Relaxed surfaces of NdSbO4 (C2/c)

Miller indices refer to the conventional cell with roughly a = 7.1 Å, b = 11.2 Å, c = 5.1 Å, beta = 127.4°. A slab's termination, or an adsorbate's site, needn't be the most stable one. Unless it was free, the lattice is the bulk crystal's, which may come from another functional.

A (010) slab (4 Nd, 16 O and 4 Sb atoms), relaxed in r2SCAN:
24
Lattice="5.0988 0 0 -0.738 5.6275 0 0 0 25.751" pbc="T T F"
O 4.585 1.245 7.782
O 2.326 4.383 7.782
Nd 0.906 2.814 8.588
Sb 3.824 0 8.986
O 2.331 1.186 9.639
O -0.519 4.441 9.639
O -0.153 1.259 10.468
O 1.964 4.369 10.468
Sb 1.275 0 11.074
Nd 3.455 2.814 11.664
O 2.384 0.868 12.371
O -0.573 4.76 12.371
O -0.204 1.946 13.38
O 2.015 3.681 13.38
Nd 3.824 0 14.087
Sb 0.906 2.814 14.677
O 2.333 1.555 15.283
O -0.522 4.072 15.283
O -0.15 1.628 16.112
O 1.962 4 16.112
Sb 3.455 2.814 16.765
Nd 1.275 0 17.163
O 2.695 1.569 17.969
O 4.216 4.058 17.969

A (021) slab (8 Nd, 32 O and 8 Sb atoms), relaxed in r2SCAN:
48
Lattice="6.9106 0 0 -0.4497 7.1052 0 0 0 27.6032" pbc="T T F"
O 3.881 0.659 7.986
O 3.809 3.823 8.014
O 1.182 1.772 8.145
O 0.605 6.063 8.424
Nd 1.554 3.903 8.845
Sb 4.733 2.309 8.874
Sb 2.148 0.444 9.044
O 6.133 3.623 9.039
Nd 5.121 5.799 8.952
O 5.762 0.943 9.777
O 3.137 2.197 10.005
O 2.851 5.976 9.969
O 1.499 0.416 10.977
O 1.163 4.275 11.219
O 5.509 5.587 11.261
O 5.253 2.884 11.88
Sb 2.215 6.047 11.876
Nd 6.173 0.708 12.06
Nd 2.885 2.503 12.336
O 3.843 0.356 12.416
Sb 6.431 4.31 12.375
O 3.167 4.756 12.931
O 0.58 6.022 13.073
O 0.638 2.708 13.313
O 5.823 4.397 14.29
O 5.881 1.083 14.53
O 3.294 2.349 14.672
Sb 0.03 2.795 15.228
O 2.618 6.749 15.187
Nd 3.576 4.602 15.267
Nd 0.288 6.397 15.543
Sb 4.246 1.059 15.728
O 1.208 4.222 15.723
O 0.952 1.518 16.342
O 5.298 2.831 16.384
O 4.962 6.689 16.626
O 3.61 1.129 17.634
O 3.324 4.908 17.599
O 0.699 6.162 17.826
O 0.327 3.482 18.564
Sb 4.313 6.662 18.559
Nd 1.34 1.306 18.651
Sb 1.728 4.797 18.729
Nd 4.907 3.202 18.758
O 5.856 1.042 19.179
O 5.279 5.334 19.458
O 2.652 3.283 19.59
O 2.58 6.446 19.617

A (110) slab (6 Nd, 24 O and 6 Sb atoms), relaxed in r2SCAN:
36
Lattice="5.0988 0 0 2.1804 6.2642 0 0 0 29.187" pbc="T T F"
O 5.069 3.104 7.63
Nd 3.586 4.833 7.971
O 2.354 0.972 8.311
O 4.957 0.366 8.677
Sb 0.904 2.142 8.995
O 2.115 3.674 9.212
O 4.577 5.09 9.903
Sb 3.482 0.451 10.003
O 4.621 2.218 10.452
O 2.078 1.553 10.874
Nd 3.044 3.94 11.397
O 6.743 5.879 11.364
Nd 0.549 1.136 12.776
O 4.14 5.474 12.796
O 1.557 3.55 13.316
O 4.11 2.915 13.623
Sb 5.262 4.708 14.138
O 6.377 6.25 14.318
O 1.607 1.334 14.869
Sb 2.722 2.876 15.049
O 3.874 4.668 15.564
O 6.426 4.033 15.871
Nd 0.155 0.183 16.411
O 3.844 2.109 16.391
O 1.241 1.704 17.823
Nd 4.94 3.643 17.79
O 5.905 6.03 18.313
O 3.363 5.365 18.735
Sb 2.321 0.868 19.184
O 3.406 2.493 19.284
O 5.868 3.909 19.975
Sb 1.981 5.442 20.192
O 0.846 0.953 20.51
O 3.449 0.347 20.876
Nd 4.398 2.751 21.216
O 2.915 4.48 21.557

A (13-1) slab (8 Nd, 32 O and 8 Sb atoms), relaxed in r2SCAN:
48
Lattice="5.6757 0 0 -1.8433 9.4249 0 0 0 27.4008" pbc="T T F"
O -0.096 2.313 7.641
O 2.235 8.819 7.745
Sb 5.191 0.693 8.438
Nd 0.911 4.114 8.859
O 2.622 2.662 9.054
O 2.363 5.941 9.156
O -0.864 9.388 9.404
Nd 1.042 7.879 9.631
O -0.463 6.03 9.656
O 4.176 0.783 10.171
O -0.502 3.393 10.514
Sb 3.602 5.896 10.704
Sb 3.428 2.556 10.755
O 2.453 4.278 11.144
O 2.93 7.631 11.104
Nd 0.209 0.131 11.764
O 0.136 8.075 11.829
O 2.022 1.772 11.931
O 4.383 5.532 12.458
O 4.451 2.204 12.603
Nd 0.489 4.024 12.725
O 1.571 6.088 13.249
O 2.258 9.206 13.416
Sb 0.843 7.815 13.588
Sb 2.989 1.61 13.813
O 1.575 0.219 13.985
O 2.261 3.337 14.152
Nd 3.343 5.401 14.676
O -0.618 7.221 14.798
O -0.551 3.893 14.943
O 1.81 7.653 15.47
O 3.696 1.35 15.572
Nd 3.624 9.294 15.637
O 0.903 1.794 16.297
O 1.38 5.147 16.257
Sb 0.404 6.869 16.646
Sb 0.23 3.528 16.696
O 4.335 6.032 16.887
O -0.344 8.642 17.23
O 4.295 3.395 17.744
Nd 2.79 1.546 17.77
O 4.696 0.037 17.997
O 1.469 3.484 18.245
O 1.21 6.763 18.346
Nd 2.921 5.311 18.542
Sb -1.359 8.732 18.963
O 1.597 0.606 19.656
O 3.929 7.112 19.76
